Relaxed structures: I4/mmm Li2CN2(101) on P3221 SiO2(01-11)

2 cells of Li2CN2(101) on 1 of SiO2(01-11), with [11-1] along [2-1-10]; the film is strained by +0.9% and −3.8% in the plane and +2.7% along its normal. The learned potential PET-MAD placed the film on the substrate, for up to three pairs of terminations. DFT then relaxed up to 6 Å on each side of the interface, with the rest of the substrate held and the rest of the film rigid, and the same atoms of each slab alone.

The interface (12 C, 24 Li, 24 N, 36 O and 18 Si atoms), relaxed in r2SCAN+rVV10:
114
Lattice="4.874 0 0 2.437 6.8404 0 0 0 53.76" pbc="T T F"
O 3.545 5.478 7.253
O 1.808 3.472 8.052
Si 2.731 4.816 8.367
O 4.761 1.616 8.517
Si 1.31 2.265 8.937
O 2.303 0.99 9.066
Si 3.807 0.562 9.222
O 6.52 5.864 9.156
O 3.58 4.306 9.725
O 1.1 2.708 10.498
O 4.152 0.84 11.168
Si 3.594 4.703 11.256
O 4.586 5.973 11.54
Si 5.047 2.236 11.69
O 2.179 5.136 11.891
O 4.017 3.386 12.119
Si 6.034 6.329 12.11
O 1.107 1.922 12.945
O 5.981 6.646 13.686
Si 1.132 2.183 14.541
O 4.112 5.115 14.689
O 2.092 3.445 14.861
Si 5.047 6.402 14.976
O 4.529 2.519 15.091
O 1.675 0.849 15.264
Si 3.569 3.78 15.412
O 5.981 6.158 16.267
O 3.544 4.042 17.008
Si 6.006 6.419 17.863
O 1.675 2.51 18.011
O 4.529 0.84 18.183
Si 2.61 3.797 18.298
O 4.529 6.755 18.413
O 6.549 5.085 18.585
Si 1.132 1.176 18.733
O 3.544 3.553 19.588
O 1.107 1.437 20.329
Si 3.563 3.833 21.178
O 6.541 6.766 21.335
O 4.514 5.101 21.494
Si 5.041 1.21 21.621
O 2.075 4.158 21.701
O 4.125 2.509 21.911
Si 5.996 5.421 22.048
O 1.083 0.973 22.93
O 5.987 5.659 23.63
Si 1.372 1.268 24.481
O 2.464 2.449 24.602
O 4.337 4.193 25.082
Si 5.335 5.486 25.107
O 4.897 1.63 25.33
O 4.307 6.78 25.255
Si 3.746 2.781 25.536
O 6.418 5.465 26.23
Li 2.909 6.618 26.621
N 3.22 2.728 27.168
Li 2.154 4.516 27.646
C 3.695 2.112 28.149
N 3.607 5.83 28.289
C 4.611 5.29 28.706
N 4.108 1.563 29.132
N 5.634 4.741 29.146
Li 5.67 2.837 29.549
Li 6.973 6.325 29.452
Li 4.38 1.378 31.177
Li 5.709 4.788 31.167
N 0.982 2.748 31.52
N 2.236 6.26 31.522
C 3.246 5.788 32.038
C 1.998 2.319 32.061
N 3.014 1.895 32.598
N 4.251 5.312 32.558
Li 4.472 3.296 32.923
Li 5.691 6.716 32.923
Li 3.19 1.862 34.619
Li 4.409 5.282 34.619
N 4.649 3.326 34.961
N 5.868 6.747 34.961
C 5.637 2.83 35.494
C 6.856 6.25 35.494
N 1.748 2.333 36.029
N 2.967 5.753 36.029
Li 1.993 0.382 36.369
Li 3.211 3.802 36.369
Li 1.929 2.368 38.066
Li 3.148 5.788 38.066
N 2.17 0.412 38.407
N 3.388 3.832 38.407
C 4.376 3.336 38.94
C 5.594 6.756 38.94
N 5.361 2.838 39.476
N 6.579 6.258 39.476
Li 0.731 0.888 39.816
Li 1.95 4.308 39.816
Li 5.542 2.874 41.512
Li 6.76 6.294 41.512
N 0.909 0.918 41.853
N 2.127 4.338 41.853
C 1.915 0.449 42.371
C 3.133 3.869 42.371
N 4.142 3.405 42.887
N 5.36 6.826 42.887
Li 4.354 1.412 43.248
Li 5.573 4.832 43.248
Li 4.315 3.344 44.921
Li 5.534 6.764 44.921
N 4.494 1.36 45.291
N 5.712 4.78 45.291
C 0.646 0.898 45.788
C 1.865 4.318 45.788
N 1.664 0.44 46.284
N 2.882 3.86 46.284
Li 2.976 1.907 46.541
Li 4.194 5.327 46.541

The strained slab of I4/mmm Li2CN2(101) alone (12 C, 24 Li and 24 N atoms), relaxed in r2SCAN+rVV10:
60
Lattice="4.874 0 0 2.437 6.8404 0 0 0 32" pbc="T T F"
Li 0.928 0.868 6.676
Li 2.146 4.288 6.676
N 2.237 2.336 6.932
N 3.456 5.756 6.932
C 3.261 1.876 7.419
C 4.48 5.297 7.42
N 4.29 1.413 7.914
N 5.508 4.833 7.914
Li 5.685 2.851 8.287
Li 6.904 6.271 8.287
Li 4.44 1.359 9.965
Li 5.659 4.78 9.965
N 0.994 2.786 10.314
N 2.212 6.206 10.314
C 2.009 2.336 10.836
C 3.227 5.756 10.836
N 3.022 1.884 11.36
N 4.241 5.305 11.36
Li 4.458 3.292 11.704
Li 5.677 6.713 11.704
Li 3.176 1.858 13.401
Li 4.395 5.279 13.401
N 4.635 3.323 13.742
N 5.854 6.743 13.742
C 5.623 2.826 14.275
C 6.841 6.246 14.275
N 1.734 2.329 14.811
N 2.953 5.749 14.811
Li 1.978 0.378 15.151
Li 3.197 3.798 15.151
Li 1.915 2.364 16.847
Li 3.134 5.785 16.847
N 2.156 0.408 17.188
N 3.374 3.828 17.188
C 4.362 3.332 17.722
C 5.58 6.752 17.722
N 5.347 2.834 18.257
N 6.565 6.255 18.257
Li 0.717 0.884 18.597
Li 1.936 4.304 18.597
Li 5.528 2.87 20.293
Li 6.746 6.29 20.293
N 0.894 0.914 20.635
N 2.113 4.334 20.635
C 1.901 0.445 21.152
C 3.119 3.865 21.152
N 4.127 3.402 21.669
N 5.346 6.822 21.669
Li 4.34 1.408 22.029
Li 5.559 4.828 22.029
Li 4.301 3.34 23.703
Li 5.52 6.76 23.703
N 4.48 1.356 24.072
N 5.698 4.776 24.072
C 0.632 0.894 24.569
C 1.85 4.314 24.569
N 1.649 0.436 25.065
N 2.868 3.856 25.065
Li 2.962 1.903 25.322
Li 4.18 5.323 25.322
